Computed properties of Ti2GaP (Cmcm)

This crystal was derived from Zr2GaP (Cmcm; itself a constructed crystal) by replacing Zr by Ti.

Method
Structure relaxed by r2SCAN in our DFT code. Relaxed separately: PBEsol (our DFT code), the machine-learned potential PET-OMat-S and BEEF-vdW (VASP).

Computing times, on virtual CPUs of a shared AMD EPYC server
Method | k-points | One run
r2SCAN (our DFT code) | 10×11×10 | 2.8 min on 1 CPU
PBEsol (our DFT code) | 10×11×10 | 87 s on 1 CPU
BEEF-vdW (VASP) | 10×11×10 | not given
r2SCAN+SOC (our DFT code) | 10×11×10 | 5 min on 4 CPUs
PET-OMat-S | n/a | under 1 s on 1 CPU
One run is the wall time to compute the 8-atom cell from scratch, at fixed geometry with those k-points, plus any analysis of its bands, orbitals and charges, which differs between methods.

The formation energy's elemental references include orthorhombic P. BEEF-vdW is a GGA with nonlocal correlation for dispersion forces, fitted with surface chemistry in mind. The density of states is a broadened average over interpolated bands, and can be 20% or more from the value at the Fermi level itself.

Structure
The crystal is orthorhombic (Cmcm). Its primitive cell in fractional coordinates:
a, b, c = 3.631, 3.631, 9.857 Å; α, β, γ = 90°, 79.39°, 90°
P 0.1882 0.75 0.6236
P 0.8118 0.25 0.3764
Ga 0.454 0.75 0.092
Ga 0.546 0.25 0.908
Ti 0.0664 0.75 0.8672
Ti 0.9336 0.25 0.1328
Ti 0.3123 0.75 0.3753
Ti 0.6877 0.25 0.6247

Stability
At 0 K, r2SCAN finds no imaginary vibration at the zone centre.

Properties
Property | r2SCAN | PBEsol | PET-OMat-S | BEEF-vdW
Formation energy (eV/atom) | −0.891 | −0.853 | −0.793 | −0.752
Volume per atom (Å³) | 15.96 | 15.54 | 16.10 | 16.15
Bulk modulus (GPa) | n/a | 133 | 120 | n/a
Density of states at E_F (states/eV per atom) | 0.52 | 0.54 | n/a | 0.59
Shear modulus (GPa) | n/a | 62 | 61 | n/a
Debye temperature from elasticity (K) | n/a | 458 | 456 | n/a
Highest phonon at Γ (cm⁻¹) | 432 | 438 | 424 | n/a

It has no band gap in r2SCAN, and the states at the Fermi level are mainly Ti d.